Relaxed structures from a DFT study of these cases:
- an O vacancy with added 2 H near the interface of amorphous SiO2 on amorphous InGaZnO4
- an O vacancy near the interface of amorphous SiO2 on amorphous InGaZnO4

They can include metastable forms and reference structures, such as a clean host or a free molecule. Learned potentials proposed many of the starting structures, and made any amorphous part.

A periodic cell (Ga20H2In20O149Si35Zn20), relaxed in HSE06:
246
Lattice="11 0 0 0 11 0 0 0 26.3236" pbc="T T T"
O 6.795 4.518 0.026
O 4.692 10.291 0.034
Si 9.275 10.077 0.097
O 7.582 9.959 0.168
O 9.698 0.552 0.424
O 6.63 1.879 0.405
O 4.526 3.738 0.54
O 1.566 7.443 0.539
Zn 8.768 2.143 0.605
Zn 0.424 5.777 0.592
Ga 6.215 0.133 0.717
O 2.047 10.352 0.784
H 2.238 2.344 1.042
In 5.372 5.791 0.954
O 9.516 6.014 1.036
O 6.675 7.42 1.102
O 9.975 9.042 1.156
In 8.628 7.597 1.894
Ga 0.967 8.745 1.893
Zn 3.002 3.802 2.027
In 1.875 0.993 2.146
O 9.062 3.182 2.202
O 1.073 4.661 2.155
O 6.027 10.775 2.484
O 4.323 5.403 2.699
Zn 4.593 9.411 2.757
Ga 10.696 3.578 2.885
O 2.731 8.489 2.857
O 0 7.492 3.076
O 0.744 10.274 3.119
O 6.012 2.843 3.192
O 3.467 10.996 3.317
O 0.495 2.015 3.386
Zn 7.862 2.484 3.51
O 3.227 2.636 3.58
O 8.17 8.558 3.664
Ga 5.543 4.498 3.826
Zn 3.667 7.003 3.768
O 7.009 5.608 3.946
Zn 0.811 5.898 3.882
Zn 7.389 10.305 3.867
In 5.007 1.236 4.034
Ga 2.23 9.888 4.177
O 8.557 0.826 4.272
O 5.144 8.22 4.277
O 10.367 4.531 4.494
In 10.642 0.617 4.676
In 9.969 8.164 4.768
O 2.418 6.123 4.933
Zn 6.843 7.399 4.867
Ga 2.559 2.21 5.228
O 6.127 10.895 5.26
O 1.756 0.555 5.429
In 8.409 4.946 5.389
O 4.778 4.593 5.496
O 7.304 3.161 5.605
O 2.648 9.019 5.71
O 10.584 9.828 5.721
O 8.608 6.959 5.829
O 4.262 1.884 5.969
Zn 5.051 9.317 5.99
O 0.201 7.017 6.104
O 10.121 1.867 6.323
O 1.87 3.564 6.322
Zn 10.874 3.664 6.336
Ga 3.154 4.983 6.296
In 7.942 1.263 6.384
Ga 1.898 7.537 6.52
Ga 5.638 3.512 6.771
O 6.239 7.95 6.966
O 9.459 4.788 7.287
In 2.016 10.486 7.279
O 3.007 6.391 7.446
O 8.191 10.5 7.43
Ga 10.024 6.628 7.506
O 6.147 1.828 7.634
Zn 10.056 9.819 7.594
O 4.252 10.149 7.591
Ga 4.512 0.97 7.686
O 6.601 4.902 7.692
O 4.006 3.898 7.931
Ga 7.538 8.847 7.894
O 2.747 1.259 8.223
O 1.591 8.619 8.184
O 9.228 8.123 8.264
Zn 10.378 1.659 8.356
Zn 5.701 6.62 8.389
O 8.499 2.225 8.463
Ga 2.398 3.027 8.472
O 0.319 10.975 8.458
Ga 7.973 4.024 8.615
O 0.566 3.249 8.778
O 0.374 6.158 8.783
Ga 6.814 1.483 9.427
In 2.298 6.97 9.403
O 4.362 7.637 9.504
O 6.858 9.129 9.598
O 5.035 0.71 9.701
Ga 10.788 4.684 9.668
In 4.76 9.615 9.734
Zn 4.835 4.088 9.845
O 6.633 3.304 9.946
O 8.955 4.893 9.934
Zn 0.92 9.643 9.997
O 3.126 3.023 10.272
O 6.297 6.128 10.438
O 3.491 5.566 10.579
O 2.858 10.12 10.755
O 7.674 0.718 10.856
In 8.354 9.68 10.906
O 10.306 10.344 10.864
In 3.151 1.12 11.003
O 1.39 7.993 11.096
Ga 7.937 5.837 11.222
O 0.538 4.974 11.334
Ga 4.785 6.733 11.319
O 9.778 2.502 11.451
Zn 2.373 4.287 11.535
O 8.982 7.274 11.675
In 7.753 2.66 11.825
Ga 10.59 0.89 11.861
O 1.289 1.577 12.001
O 4.757 8.485 12.062
O 5.737 2.502 12.366
In 0.136 6.904 12.353
Zn 10.58 3.832 12.624
O 7.607 4.636 12.582
In 2.701 8.912 12.729
O 7.573 9.477 12.815
O 3.622 1.138 13.072
O 4.574 5.71 13.081
O 9.939 0.035 13.427
O 2.199 6.859 13.39
Si 5.131 1.541 13.549
O 2.466 4.173 13.468
Zn 8.513 7.894 13.538
Ga 5.762 9.194 13.53
O 10.237 5.492 13.649
O 5.939 0.132 13.673
Zn 7.918 0.198 13.739
O 10.405 8.375 13.705
O 1.375 10.115 13.766
In 5.968 4.227 13.895
Si 3.127 5.625 13.902
In 1.925 2.061 14.002
O 8.243 2.089 14.011
O 10.875 2.682 14.157
Si 10.843 9.863 14.157
O 6.674 7.773 14.422
O 4.096 9.22 14.514
O 5.128 2.545 14.786
Si 9.482 2.536 14.98
Si 9.763 5.439 15.19
O 8.666 6.632 15.424
O 9.098 4.013 15.539
O 6.361 5.312 15.525
O 3.424 5.649 15.491
Si 7.021 6.731 15.631
O 10.365 10.009 15.716
O 2.111 1.993 15.974
O 0.048 5.667 16.122
Si 4.074 9.687 16.078
O 9.735 1.533 16.216
O 5.393 10.592 16.293
O 2.762 10.504 16.51
O 7.904 10.769 16.495
Si 9.511 10.998 16.66
Si 3.595 5.129 17.018
Si 2.484 0.986 17.139
O 4.382 3.744 17.072
O 6.675 7.392 17.06
O 4.242 8.446 17.081
Si 6.517 0.194 17.257
O 6.316 1.792 17.398
O 2.097 4.984 17.639
Si 0.577 5.528 17.625
Si 4.962 2.529 17.932
Si 5.278 7.498 17.871
O 3.798 1.413 18.003
O 4.467 6.114 17.969
O 1.294 0.901 18.228
O 0.533 7.031 18.24
O 9.942 10.753 18.187
O 10.594 4.566 18.488
O 6.465 10.555 18.743
Si 10.939 0.702 19.044
O 10.112 2.072 19.258
O 5.735 8.094 19.316
O 5.348 3.089 19.409
O 2.567 8.151 19.562
Si 10.353 3.579 19.742
Si 1.129 7.416 19.674
Si 5.852 9.617 19.895
O 4.322 9.976 20.308
O 0.273 0.042 20.471
O 3.133 4.031 20.46
O 1.341 6.048 20.486
O 0.144 8.409 20.482
O 0.661 3.54 20.678
Si 4.716 3.854 20.66
O 9.112 4.069 20.678
O 5.295 5.359 20.843
Si 3.312 8.836 20.83
Si 1.771 4.618 21.058
Si 0.595 9.723 21.326
O 6.689 9.775 21.257
O 4.043 7.658 21.683
O 2.167 9.573 21.702
O 4.982 3.007 22.009
Si 5.02 6.42 22.029
Si 8.82 3.946 22.262
O 6.47 6.981 22.416
O 7.549 3.004 22.541
O 1.876 4.835 22.648
O 10.817 9.808 22.718
O 8.892 8.028 22.848
Si 6.738 10.357 22.782
O 6.059 0.823 22.889
H 2.209 1.802 22.907
O 8.524 5.403 22.941
Si 6.111 2.422 22.996
O 10.143 3.417 23.024
O 8.323 10.596 23.069
Si 7.853 6.857 23.198
O 4.363 5.587 23.279
Si 9.417 9.468 23.402
Si 2.933 5.04 23.836
O 6.092 9.361 23.853
Si 2.222 2.129 24.333
O 5.754 2.886 24.509
Si 10.523 3.456 24.604
O 2.989 3.577 24.556
O 2.398 6.231 24.802
O 7.573 6.867 24.806
O 0.702 2.382 24.887
O 9.661 9.429 24.986
O 2.907 0.839 25.093
O 2.809 9.008 25.057
O 10.827 4.952 25.181
O 9.091 3.181 25.35
In 6.195 8.415 25.625
In 8.642 5.252 25.704
Si 2.758 7.515 25.727
Si 3.098 10.41 25.871
Si 5.851 3.192 26.094
O 4.318 7.266 26.198

A periodic cell (Ga20H2In20O149Si35Zn20), relaxed in HSE06:
246
Lattice="11 0 0 0 11 0 0 0 26.3236" pbc="T T T"
O 6.721 4.508 0.024
O 4.673 10.278 0.038
O 7.642 10.082 0.138
Si 9.311 10.082 0.138
O 6.628 1.868 0.396
O 1.591 7.381 0.538
O 9.88 0.543 0.607
Zn 8.695 2.112 0.626
O 4.46 3.648 0.578
Zn 0.412 5.733 0.598
Ga 6.184 0.13 0.732
O 1.956 10.271 0.7
H 1.908 2.204 1.02
In 5.353 5.799 0.987
O 9.499 5.98 1.047
O 6.675 7.451 1.092
O 9.941 8.992 1.145
In 0.866 0.815 1.583
Zn 2.858 3.491 1.937
In 8.615 7.559 1.92
Ga 1.057 8.614 1.954
O 1.036 4.606 2.139
O 8.996 3.203 2.169
O 6.099 10.765 2.486
O 4.368 5.5 2.724
Zn 4.641 9.447 2.845
Ga 10.622 3.602 2.885
O 2.757 8.516 2.857
O 0.011 7.427 3.073
O 0.676 10.216 3.052
O 6.022 2.869 3.179
O 0.337 1.961 3.261
O 3.592 10.991 3.397
Zn 7.851 2.513 3.547
O 3.316 2.827 3.65
O 8.189 8.55 3.674
Ga 5.495 4.507 3.829
Zn 3.685 7.041 3.786
Zn 0.838 5.842 3.895
Zn 7.432 10.31 3.879
In 5.025 1.28 4.044
O 7.01 5.598 3.968
Ga 2.229 10.048 4.11
O 8.566 0.852 4.262
O 5.168 8.242 4.337
O 10.354 4.519 4.506
In 10.624 0.664 4.731
In 9.996 8.16 4.764
O 2.423 6.152 4.937
Zn 6.853 7.386 4.896
Ga 2.583 2.252 5.195
O 6.2 10.948 5.29
O 1.717 0.628 5.387
In 8.389 4.946 5.425
O 4.796 4.642 5.528
O 7.293 3.154 5.618
O 2.541 9.093 5.654
O 10.535 9.852 5.716
O 8.626 6.964 5.842
O 4.264 1.903 5.982
Zn 5.105 9.366 6
O 0.206 7.028 6.11
O 1.871 3.584 6.326
Ga 3.156 5.008 6.299
In 7.897 1.242 6.386
O 10.088 1.897 6.35
Zn 10.878 3.678 6.388
Ga 1.907 7.576 6.489
Ga 5.628 3.523 6.782
O 6.255 7.962 6.988
In 2.003 10.506 7.243
O 9.457 4.799 7.307
O 3.012 6.432 7.432
Ga 10.025 6.641 7.507
O 8.187 10.521 7.49
Zn 10.052 9.825 7.601
O 4.248 10.159 7.572
Ga 4.503 0.981 7.693
O 6.134 1.844 7.656
O 6.607 4.909 7.701
O 3.996 3.918 7.942
Ga 7.546 8.854 7.924
O 2.736 1.264 8.215
O 1.597 8.642 8.18
O 9.236 8.132 8.283
Zn 10.353 1.66 8.375
Zn 5.704 6.628 8.394
O 0.318 10.992 8.443
O 8.484 2.23 8.493
Ga 2.389 3.035 8.462
Ga 7.962 4.026 8.637
O 0.554 3.259 8.769
O 0.375 6.166 8.786
Ga 6.811 1.488 9.44
In 2.296 6.983 9.388
O 4.361 7.643 9.508
O 6.851 9.127 9.623
O 5.027 0.71 9.705
Ga 10.782 4.693 9.669
In 4.753 9.62 9.729
Zn 4.823 4.095 9.85
O 6.619 3.31 9.964
O 8.95 4.897 9.95
Zn 0.925 9.649 9.98
O 3.113 3.025 10.269
O 6.295 6.134 10.445
O 3.485 5.574 10.579
O 2.856 10.124 10.757
O 7.662 0.723 10.879
In 8.354 9.687 10.914
O 10.307 10.352 10.852
In 3.146 1.124 11.004
O 1.388 7.998 11.094
Ga 7.932 5.844 11.233
O 0.533 4.977 11.335
Ga 4.779 6.739 11.32
O 9.773 2.505 11.457
Zn 2.368 4.295 11.532
O 8.98 7.28 11.681
In 7.749 2.671 11.832
Ga 10.589 0.893 11.859
O 1.285 1.581 12.003
O 4.749 8.487 12.071
In 0.133 6.907 12.348
O 5.735 2.508 12.381
Zn 10.579 3.834 12.627
O 7.601 4.644 12.595
In 2.695 8.914 12.725
O 7.569 9.479 12.821
O 3.619 1.14 13.074
O 4.569 5.713 13.085
O 9.937 0.034 13.423
O 2.193 6.863 13.395
O 2.459 4.177 13.467
Zn 8.512 7.898 13.543
Ga 5.758 9.195 13.535
Si 5.126 1.542 13.559
O 10.233 5.495 13.65
O 5.934 0.133 13.683
Zn 7.914 0.204 13.725
O 10.405 8.376 13.707
O 1.375 10.117 13.769
In 5.958 4.229 13.901
Si 3.121 5.628 13.903
In 1.923 2.067 13.999
O 8.241 2.09 14.017
O 10.873 2.684 14.163
Si 10.842 9.865 14.155
O 6.672 7.773 14.426
O 4.096 9.22 14.524
O 5.12 2.544 14.797
Si 9.48 2.537 14.984
Si 9.76 5.44 15.19
O 8.665 6.631 15.432
O 9.097 4.013 15.545
O 6.357 5.312 15.531
O 3.419 5.647 15.494
Si 7.019 6.731 15.634
O 10.364 10.011 15.714
O 2.128 2.006 15.97
O 0.049 5.666 16.12
Si 4.074 9.69 16.085
O 9.733 1.533 16.221
O 5.394 10.593 16.306
O 2.763 10.511 16.516
O 7.906 10.764 16.512
Si 9.513 10.996 16.662
Si 3.594 5.129 17.02
Si 2.492 0.998 17.135
O 4.39 3.749 17.082
O 6.671 7.393 17.064
O 4.239 8.453 17.095
Si 6.52 0.193 17.268
O 6.323 1.792 17.41
O 2.095 4.977 17.642
Si 0.577 5.526 17.62
Si 4.968 2.531 17.937
Si 5.276 7.5 17.875
O 3.803 1.418 18.008
O 4.461 6.117 17.974
O 1.296 0.927 18.217
O 0.542 7.029 18.235
O 9.955 10.749 18.186
O 10.589 4.57 18.488
O 6.467 10.556 18.758
Si 10.946 0.71 19.034
O 10.104 2.071 19.255
O 5.739 8.089 19.323
O 5.353 3.09 19.418
O 2.578 8.131 19.574
Si 10.346 3.577 19.737
Si 1.129 7.415 19.671
Si 5.856 9.611 19.903
O 4.327 9.966 20.323
O 3.136 4.063 20.436
O 0.301 0.056 20.461
O 1.313 6.052 20.5
O 0.146 8.423 20.463
O 0.658 3.536 20.669
Si 4.713 3.859 20.66
O 9.101 4.06 20.675
Si 3.321 8.821 20.84
O 5.32 5.352 20.865
Si 1.765 4.619 21.044
Si 0.607 9.731 21.309
O 6.693 9.764 21.269
O 4.054 7.647 21.7
O 2.172 9.56 21.704
O 4.941 3.001 22.013
Si 5.033 6.411 22.05
Si 8.799 3.957 22.256
O 6.476 6.983 22.458
O 7.502 3.054 22.556
O 1.875 4.806 22.636
O 10.823 9.828 22.695
Si 6.745 10.369 22.784
O 6.056 0.831 22.876
H 2.2 1.776 22.889
O 8.553 5.426 22.925
O 8.898 8.061 22.932
Si 6.077 2.43 23.001
O 10.103 3.387 23.025
O 8.328 10.629 23.063
Si 7.869 6.864 23.23
O 4.361 5.563 23.285
Si 9.436 9.521 23.413
Si 2.926 5.013 23.826
O 6.117 9.382 23.876
Si 2.205 2.1 24.316
O 5.704 2.862 24.522
Si 10.489 3.412 24.6
O 2.958 3.55 24.554
O 2.379 6.202 24.784
O 7.585 6.842 24.836
O 0.671 2.328 24.865
O 2.834 8.966 25.036
O 9.748 9.601 24.988
O 2.878 0.808 25.086
O 10.785 4.899 25.194
O 9.068 3.105 25.362
In 6.192 8.409 25.626
In 8.605 5.197 25.74
Si 2.768 7.475 25.709
Si 3.083 10.374 25.858
Si 5.789 3.166 26.111
O 4.333 7.224 26.153
